Relaxed structures: amorphous As27Ge22Te36Se15

A learned potential made each cell by melting and quenching, and DFT then relaxed it at 0 K.

A cell of the glass, with its volume free (As26Ge21Se15Te35), relaxed in r2SCAN+rVV10:
97
Lattice="14.3493 0 0 0 14.3493 0 0 0 14.3493" pbc="T T T"
Te 7.648 6.485 0.148
Te 13.68 0.328 0.434
Se 4.262 8.756 0.551
As 10.642 3.187 0.929
Ge 10.784 6.53 0.975
Ge 8.256 8.929 0.963
Te 0.306 3.713 1.054
Te 3.595 0.976 1.4
Te 10.762 9.143 1.606
Se 10.06 0.967 1.668
Ge 7.666 1.221 1.737
Se 7.062 3.495 2.076
Te 0.271 9.635 2.434
As 12.502 3.437 2.62
Ge 2.099 2.707 2.68
Se 12.074 5.769 2.961
Se 6.989 8.721 2.968
Te 4.023 11.616 3.132
Se 3.51 4.483 3.476
Te 13.338 11.953 3.489
Se 6.995 14.164 3.541
Ge 4.852 0.87 3.708
Ge 5.518 3.224 3.923
Se 0.737 1.43 4.13
Ge 2.179 10.019 4.11
As 9.523 11.946 4.394
Ge 7.751 10.263 4.618
Te 11.685 0.158 4.67
Te 3.342 7.803 4.722
Se 11.502 8.359 4.854
Te 9.701 2.863 5.132
Ge 11.598 10.789 5.144
Ge 5.556 11.223 5.192
Te 8.501 5.473 5.309
Te 0.276 5.552 5.333
As 3.447 14.269 5.493
As 6.383 4.128 6.077
Ge 0.636 2.767 6.24
Te 1.194 11.194 6.279
Ge 4.654 9.271 6.387
Ge 12.538 6.862 6.488
Ge 12.09 3.107 6.574
As 8.547 9.055 6.59
As 7.646 2.042 6.716
Te 3.513 2.244 6.783
As 9.408 12.703 6.812
Te 5.451 13.197 6.884
As 12.901 13.855 6.881
Te 6.473 7.653 7.317
As 11.619 11.75 7.442
Se 11.433 5.186 7.798
Ge 1.002 5.943 7.857
As 8.012 10.981 8.025
Te 3.526 6.041 8.064
Te 2.903 10.023 8.172
Te 13.903 8.276 8.328
Te 11.594 1.23 8.44
Te 1.636 0.5 8.737
Se 8.488 3.149 8.702
Se 0.259 4.105 9.18
As 9.771 7.863 9.246
As 9.557 10.255 9.888
Te 5.678 0.292 10.016
Ge 2.1 2.734 9.95
As 4.401 3.628 10.103
Ge 12.019 7.767 10.244
As 13.979 13.985 10.404
Ge 7.396 2.055 10.522
As 7.072 5.779 10.533
Te 0.483 11.52 10.611
As 3.001 12.47 10.614
As 3.289 5.753 10.732
As 5.203 7.29 11.092
Te 10.64 4.349 11.314
As 7.617 9.458 11.27
As 12.807 5.772 11.41
Se 4.501 10.835 11.524
As 8.846 7.282 11.562
Te 1.579 8.364 11.86
Te 10.704 13.054 11.911
As 7.123 3.904 12.247
Se 1.325 2.593 12.252
Te 12.074 9.412 12.274
As 0.811 0.299 12.511
As 4.828 2.967 12.474
Te 9.058 0.926 12.562
As 2.993 13.517 12.889
Te 12.011 2.672 13.075
Ge 3.095 9.976 13.239
Ge 12.494 7.082 13.489
Ge 5.209 6.985 13.555
Te 7.625 10.757 13.592
Te 6.676 0.265 13.827
Te 3.682 4.866 13.878
Te 0.724 7.017 14.105
Se 2.035 11.816 14.332
Te 12.036 12.499 14.263

A cell of the glass, with its volume free (As28Ge23Se15Te37), relaxed in r2SCAN+rVV10:
103
Lattice="14.6573 0 0 0 14.6573 0 0 0 14.6573" pbc="T T T"
Ge 12.605 2.252 0.054
As 5.089 12.106 0.339
Te 12.622 4.845 0.376
Ge 6.645 6.17 0.403
Te 3.651 0.698 0.493
Te 8.872 8.965 0.667
Ge 3.857 3.272 0.87
Se 12.584 13.577 0.985
Te 2.511 6.742 1.125
Ge 6.086 14.362 1.14
Te 1.875 12.081 1.534
Te 9.154 1.775 1.759
As 0.468 1.169 1.899
Ge 14.557 10.414 1.934
As 12.647 1.026 2.206
As 10.931 8.994 2.286
Te 5.796 10.46 2.345
As 9.177 12.878 2.336
Se 6.3 6.822 2.642
Te 9.655 4.316 2.827
Ge 12.807 11.982 2.752
Se 0.441 3.43 2.866
Ge 4.072 6.003 3.069
As 6.316 2.776 3.192
As 3.948 3.573 3.318
As 10.611 11.159 3.533
As 9.935 0.191 3.747
As 0.293 8.736 3.709
Ge 7.265 12.102 3.689
As 2.726 9.285 3.841
Te 5.205 13.719 3.93
Te 9.628 7.583 4.122
As 7.582 4.426 4.529
Te 14.182 12.803 4.819
As 5.9 1.307 5.15
Ge 0.735 2.639 5.129
As 3.37 7.255 5.152
As 8.252 0.766 5.54
Ge 14.168 10.254 5.497
Te 2.239 0.615 5.6
Te 5.702 8.515 5.609
As 2.791 10.975 5.777
Te 12.872 2.157 5.926
Se 13.301 5.99 5.863
Te 8.201 10.964 5.885
Ge 11.448 7.509 6.011
As 8.929 3.054 6.117
Te 1.756 4.574 6.442
Se 10.72 13.16 6.391
Se 12.075 9.749 6.535
As 6.97 6.701 7.138
Se 1.119 10.004 7.2
Te 5.249 4.58 7.253
Ge 3.299 2.399 7.41
As 4.532 10.193 7.402
Te 6.308 12.253 7.383
As 12.402 4.364 7.46
Ge 11.983 0.05 7.59
Ge 8.651 14.237 7.849
Ge 7.327 3.08 8.059
Te 10.102 6.741 8.101
Se 6.562 1.006 8.761
Te 13.864 13.341 8.795
Se 10.327 1.177 8.854
As 14.34 4.354 9.057
As 9.319 10.231 9.076
Te 3.456 7.473 9.315
Ge 6.11 7.166 9.406
As 14.243 6.838 9.461
Te 2.334 1.263 9.596
Ge 11.878 7.547 9.853
As 11.651 10.025 9.936
Te 8.616 4.195 10.075
Te 4.233 11.747 10.228
Te 9.038 12.562 10.225
Te 0.324 10.365 10.545
Te 7.37 9.23 10.665
Ge 2.849 9.601 10.756
Te 12.855 3.191 10.93
As 6.477 5.303 11.043
Te 4.233 2.45 11.215
Te 13.181 14.093 11.325
Se 10.859 6.657 11.828
Te 0.06 6.841 12.011
Te 2.674 4.596 12.059
Ge 10.914 12.887 12.108
Ge 7.655 7.1 12.363
Te 3.24 13.381 12.42
Ge 12.712 5.256 12.461
Te 11.36 10.325 12.487
Te 7.401 0.019 12.908
Se 10.944 1.776 13.112
Se 2.855 9.216 13.111
Ge 0.81 10.431 13.106
Te 7.129 11.967 13.342
Se 5.74 7.882 13.627
As 1.01 12.789 13.767
Ge 9.874 14.331 14.063
Se 0.242 1.621 14.186
Te 6.173 3.718 14.35
As 9.036 6.501 14.439
As 1.858 4.405 14.609
Se 14.028 9.215 14.618

A cell of the glass, with its volume free (As26Ge21Se15Te35), relaxed in r2SCAN+rVV10:
97
Lattice="14.3896 0 0 0 14.3896 0 0 0 14.3896" pbc="T T T"
As 11.503 5.174 0.026
As 1.609 0.251 0.131
Te 3.544 4.252 0.053
Se 4.318 12.025 0.163
Te 14.006 4.063 0.261
As 13.575 0.304 0.67
As 2.022 12.332 0.928
Ge 7.633 0.183 1.045
As 7.095 10.833 1.371
Te 0.843 6.169 1.483
As 9.394 9.802 1.523
Te 9.942 13.372 1.548
Ge 8.564 2.427 1.596
Se 7.069 4.269 1.572
Ge 9.118 7.328 1.617
Te 13.184 12.329 1.87
Ge 5.821 8.893 2.13
Ge 4.868 3.535 2.19
Te 11.051 5.866 2.542
As 13.31 1.878 2.671
Se 4.802 1.207 2.803
As 1.334 2.285 3.069
Se 6.997 12.197 3.33
Se 9.906 2.175 3.547
Te 7.292 7.242 3.478
Te 3.761 9.539 3.54
Ge 1.382 4.711 3.61
Te 11.948 9.641 3.647
Te 3.96 5.047 4.117
Te 12.547 0.194 4.64
Te 1.63 12.334 4.592
As 9.572 10.077 4.764
Ge 5.329 11.225 4.797
Ge 3.974 1.212 5.085
As 1.679 2.07 5.527
Ge 3.915 13.155 5.515
Se 6.954 3.968 5.611
Se 7.372 0.114 5.66
Ge 9.222 3.17 5.663
Te 14.355 5.408 5.701
Ge 0.438 14.296 5.786
As 9.949 7.874 5.862
Te 13.515 9.717 5.968
Ge 5.99 1.921 6.345
Ge 1.555 7.535 6.302
Se 10.052 11.863 6.353
Ge 10.926 4.827 6.631
As 5.955 7.964 6.574
As 9.393 0.892 6.704
As 6.049 10.351 7.014
As 8.175 7.371 7.526
As 11.519 8.854 7.526
As 3.616 10.457 7.58
Te 12.279 2.64 7.668
Te 3.261 5.539 7.682
Te 3.84 13 8.136
Te 0.238 13.364 8.249
As 12.67 6.844 8.362
Se 6.043 1.916 8.737
Ge 4.795 7.394 8.748
Te 0.475 8.298 8.696
Ge 9.577 11.342 8.66
Se 9.518 4.974 8.756
Ge 8.256 0.959 8.862
Te 1.088 2.431 8.987
As 12.253 14 9.251
As 1.226 5.084 9.371
Te 7.632 12.864 9.439
Te 8.636 9.03 9.516
Ge 10.997 3.442 9.761
As 3.525 9.31 9.755
Te 11.736 11.537 10.152
As 11.52 6.796 10.631
Te 6.13 6.269 10.666
Te 2.893 1.424 10.827
As 4.396 4.217 10.778
Te 9.416 1.798 11.048
Te 5.405 10.411 11.167
Se 12.47 4.633 11.254
Se 1.509 12.117 11.321
Se 2.37 5.406 11.442
Te 12.98 0.626 11.621
Te 13.416 8.191 11.891
Ge 1.094 14.347 12.087
As 5.591 3.63 12.936
Te 7.351 14.118 12.881
Te 9.612 9.624 13.277
Te 10.162 12.608 13.285
Te 4.954 1.112 13.418
Se 2.055 8.975 13.411
Ge 4.242 9.887 13.446
Ge 1.03 11.113 13.419
Te 8.815 6.596 13.542
As 12.975 11.318 13.796
As 12.181 8.975 14.055
Te 10.524 2.742 14.19
Se 5.455 8.013 14.352

A cell of the glass, with its volume free (As28Ge23Se15Te37), relaxed in r2SCAN+rVV10:
103
Lattice="14.8264 0 0 0 14.8264 0 0 0 14.8264" pbc="T T T"
Ge 4.37 3.018 0.038
Te 11.363 5.989 0.125
Te 12.987 3.706 0.266
Se 9.464 11.995 0.353
Te 2.803 13.503 0.426
Te 6.693 0.026 0.528
Ge 10.108 9.295 0.455
Te 7.293 6.909 0.652
As 8.465 4.664 1.432
Te 12.265 10.231 1.749
Se 9.965 1.819 2.025
Ge 11.607 0.08 2.158
Se 4.713 2.62 2.341
Te 0.13 6.722 2.271
Te 8.298 8.754 2.386
As 2.387 5.372 2.484
As 4.181 7.228 2.613
As 13.44 3.542 2.875
Ge 6.581 3.998 3.024
Te 13.854 0.991 3.114
Te 9.795 5.563 3.527
Te 1.807 10.097 3.501
Ge 11.061 3.267 3.576
Se 10.736 13.209 3.574
As 7.48 0.6 3.924
Te 3.614 14.529 4.328
Te 5.601 5.981 4.436
As 3.469 8.476 4.666
Se 6.713 11.886 4.659
Ge 14.701 6.866 4.892
Se 7.255 2.717 4.976
Ge 9.594 14.76 5.024
Te 13.131 8.93 5.145
Se 1.438 2.475 5.184
As 2.26 6.352 5.237
Ge 5.981 14.071 5.307
As 0.654 13.59 5.711
As 3.712 1.894 5.787
As 9.96 10.045 5.844
Ge 1.406 11.241 5.805
Te 10.912 1.996 5.871
Te 13.411 4.906 6.151
Te 8.413 7.98 6.174
Ge 8.215 11.639 6.5
Te 13.152 12.55 6.458
As 10.499 6.508 6.702
Ge 0.78 3.796 7.05
As 14.283 10.259 7.092
Se 9.292 13.69 7.137
Te 3.507 11.46 7.329
Te 8.759 4.706 7.557
Te 2.592 5.561 7.705
Ge 2.103 13.618 7.777
Te 5.784 14.507 7.913
As 13.395 0.707 8.027
As 3.485 0.859 8.043
As 10.825 10.026 8.177
Se 6.996 11.037 8.426
Te 13.808 7.239 8.875
As 11.176 7.652 8.862
Te 0.319 2.373 9.177
As 8.009 6.887 9.282
Te 5.47 6.767 9.355
Ge 8.67 9.553 9.377
As 11.452 1.103 9.584
Te 7.463 2.179 9.589
Te 11.412 3.818 9.615
Ge 13.919 14.024 9.927
As 1.506 9.549 10.188
As 1.465 13.739 10.184
Te 12.821 11.764 10.453
Te 4.991 9.646 10.839
As 14.101 8.749 11.046
Ge 9.164 3.582 11.066
Te 3.713 3.38 11.211
As 0.022 5.14 11.185
As 10.569 12.729 11.375
Se 12.858 0.719 11.5
As 3.996 0.75 11.461
As 1.568 11.674 11.511
As 4.02 12.065 11.465
Ge 6.511 0.771 11.594
Se 7.372 13.318 11.619
Te 9.463 10.363 11.741
Te 8.824 6.055 11.838
As 2.948 8.345 11.797
As 12.676 4.214 11.931
Ge 11.697 6.59 12.327
Ge 1.545 3.79 12.69
Se 14.703 7.03 12.71
Te 9.98 2.208 13.152
Ge 7.487 1.732 13.59
Te 0.826 1.546 13.721
Ge 11.349 12.56 13.745
Ge 3.998 11.611 13.84
Ge 3.347 0.851 13.867
Se 6.429 3.842 13.921
Te 13.122 10.646 13.976
Ge 7.456 12.789 13.967
Te 2.58 9.422 14.208
Te 2.943 5.291 14.558
Se 6.128 10.977 14.707
Se 12.4 14.433 14.81

A cell of the glass, with its volume free (As26Ge21Se15Te35), relaxed in r2SCAN+rVV10:
97
Lattice="14.507 0 0 0 14.507 0 0 0 14.507" pbc="T T T"
As 8.171 2.324 0.232
Te 2.852 5.394 0.19
Se 12.21 14.382 0.167
Te 8.317 8.218 0.439
Te 1.394 1.61 0.454
Te 8.717 13.29 0.632
Te 4.243 10.028 0.8
Se 9.766 4.04 0.99
Te 13.264 4.906 1.105
Ge 1.243 3.925 1.65
Te 12.004 10.541 1.626
Ge 13.868 0.584 1.668
Ge 11.061 12.944 1.719
As 1.434 11.417 1.858
As 3.747 12.306 1.983
Te 6.013 5.335 2.182
As 9.926 7.371 2.289
Ge 8.59 5.288 2.656
Te 13.834 6.991 3.031
Se 8.184 10.89 3.092
As 10.634 1.419 3.334
Se 12.983 2.114 3.275
Te 0.081 13.216 3.268
Te 3.111 6.735 3.748
Se 3.577 2.811 3.829
Te 7.326 0.386 4.013
Ge 1.654 4.32 4.141
Ge 9.228 8.997 4.064
As 11.165 13.601 4.117
Te 4.692 11.531 4.322
As 11.845 5.984 4.473
Ge 8.837 12.776 4.528
Te 1.029 9.576 4.603
As 5.436 5.989 4.688
Te 8.528 4.433 5.132
Te 11.469 9.968 5.15
Te 3.565 13.768 5.437
Ge 10.479 2.748 5.464
As 4.814 3.713 5.655
Se 0.844 1.585 5.888
Se 7.937 8.29 5.93
As 2.016 7.625 6.089
As 0.354 11.575 6.145
Te 12.538 4.2 6.25
Ge 11.614 7.609 6.305
Te 7.063 0.957 6.668
As 2.974 4.767 6.981
Te 8.288 12.345 7.063
As 14.11 0.069 7.205
Te 4.053 8.84 7.186
As 2.501 12.191 7.294
As 9.431 7.126 7.429
Ge 10.279 10.71 7.462
Te 9.89 1.537 7.675
Ge 1.753 2.777 7.73
Ge 13.911 10.439 8.125
Te 13.354 7.849 8.234
Se 12.082 12.02 8.331
Ge 12.608 1.609 8.525
Se 3.117 1.053 8.682
As 1.372 13.87 8.823
Te 4.382 5.094 9.154
As 9.735 8.953 9.16
Se 7.374 9.458 9.161
Te 14.395 3.631 9.39
Ge 3.606 7.579 9.46
Te 5.273 12.818 9.817
Te 1.273 10.646 9.992
As 1.405 8.123 10.597
Te 12.448 0.155 10.685
Ge 7.2 11.301 10.712
As 7.794 1.525 10.872
Se 9.197 12.545 10.99
Se 4.991 8.343 11.232
As 6.89 3.784 11.323
As 10.675 2.972 11.409
Ge 5.747 0.27 11.525
Te 9.118 5.132 11.52
Te 12.355 11.079 11.59
Te 3.669 1.851 11.701
Ge 14.29 1.881 11.731
Se 12.285 6.789 11.93
Te 1.524 4.956 12.312
As 2.857 8.458 12.596
As 9.374 1.308 12.743
Se 12.573 3.337 12.869
Ge 12.47 8.997 12.87
Se 6.93 10.623 12.966
As 3.3 10.928 12.999
Ge 9.171 11.54 13.217
Ge 14.044 6.256 13.421
As 6.499 3.795 13.744
Te 1.095 12.182 13.863
Te 5.623 14.203 14.055
As 4.645 2.18 14.173
Ge 10.471 9.627 14.203
Te 0.239 8.592 14.297

A cell of the glass, with its volume free (As28Ge23Se15Te37), relaxed in r2SCAN+rVV10:
103
Lattice="14.7746 0 0 0 14.7746 0 0 0 14.7746" pbc="T T T"
Ge 10.909 6.504 0.003
As 9.417 1.755 0.243
Se 13.67 5.799 0.219
Te 5.84 0.05 0.297
Ge 3.516 13.623 0.318
Se 3.057 3.147 0.486
Te 12.226 9.438 0.475
As 3.908 11.131 0.65
As 7.005 12.497 0.839
Ge 6.707 6.157 0.866
Ge 1.681 10.126 1.138
Te 11.757 1.064 1.18
As 0.748 3.168 1.208
Te 4.773 7.676 1.596
Te 8.401 9.537 1.574
Ge 13.774 7.652 1.747
Te 14.765 11.943 1.889
As 10.825 12.521 2.088
As 0.297 1.014 2.517
As 10.8 10.082 2.608
Te 2.797 0.049 2.695
As 1.292 8.207 2.703
Se 1.335 4.812 2.834
Ge 8.479 12.958 2.759
Te 8.075 5.28 2.908
As 12.405 4.386 3.006
Se 8.302 0.503 3.374
Ge 10.645 0.925 3.548
Te 12.245 6.907 3.782
Ge 1.644 12.604 3.828
As 7.085 9.445 3.851
Ge 4.137 5.404 4.242
Te 5.296 13.034 4.221
Ge 14.418 4.269 4.418
As 3.595 11.07 4.364
Te 11.653 13.444 4.434
Se 0.328 9.468 4.48
Te 10.745 3.263 4.729
As 7.572 11.756 4.726
As 9.015 8.168 4.837
Te 14.748 1.738 4.99
Ge 6.58 5.591 5.123
Se 3.513 3.376 5.437
As 9.82 10.271 5.82
Se 3.31 7.355 5.888
Te 0.056 13.082 5.871
Ge 0.891 7.83 6.14
Te 7.389 3.36 6.309
As 14.187 5.85 6.346
As 7.803 7.104 6.736
Se 11.981 9.731 6.676
Se 2.987 0.424 6.843
Te 3.406 10.898 6.987
Se 6.361 9.019 7.188
Ge 4.996 3.236 7.269
Ge 2.106 13.093 7.477
Te 10.708 5.816 7.554
As 12.728 3.1 7.743
Ge 8.358 10.184 7.814
Se 10.673 14.727 7.798
As 10.411 2.29 8.023
Te 1.029 4.75 8.115
Ge 3.053 6.377 8.112
As 0.609 9.349 8.115
Te 7.45 12.55 8.32
As 4.718 0.977 8.441
Ge 11.386 8.166 8.373
Se 5.008 5.21 8.703
Te 13.016 14.075 8.76
As 14.293 1.612 8.967
Se 9.531 9.142 9.615
As 12.232 4.539 9.714
Te 13.622 8.128 9.722
Te 2.53 8.425 9.706
Te 1.029 12.891 9.866
As 3.006 1.61 10.101
As 10.422 2.952 10.444
Se 8.325 4.292 10.427
Ge 8.623 12.676 10.598
Te 11.094 11.956 11.092
Te 7.926 0.294 11.29
Te 13.753 2.651 11.291
Ge 2.874 14.197 11.32
Te 4.95 12.608 11.642
Te 4.603 2.744 11.842
Te 1.577 5.437 12.026
Te 11.825 14.445 12.046
Te 11.362 6.694 12.128
Te 1.149 10.505 12.175
Te 7.702 10.965 12.379
Te 4.633 8.406 12.469
Ge 8.299 4.655 12.784
Ge 14.032 6.905 12.75
As 2.261 3.006 12.987
Ge 3.636 10.788 12.968
Ge 9.521 14.66 13.321
Se 1.865 14.475 13.521
Te 10.63 3.73 13.666
Te 8.245 7.15 13.659
As 2.907 7.088 13.968
As 0.939 8.731 14.027
As 9.047 12.31 14.2
Te 6.365 3.829 14.399
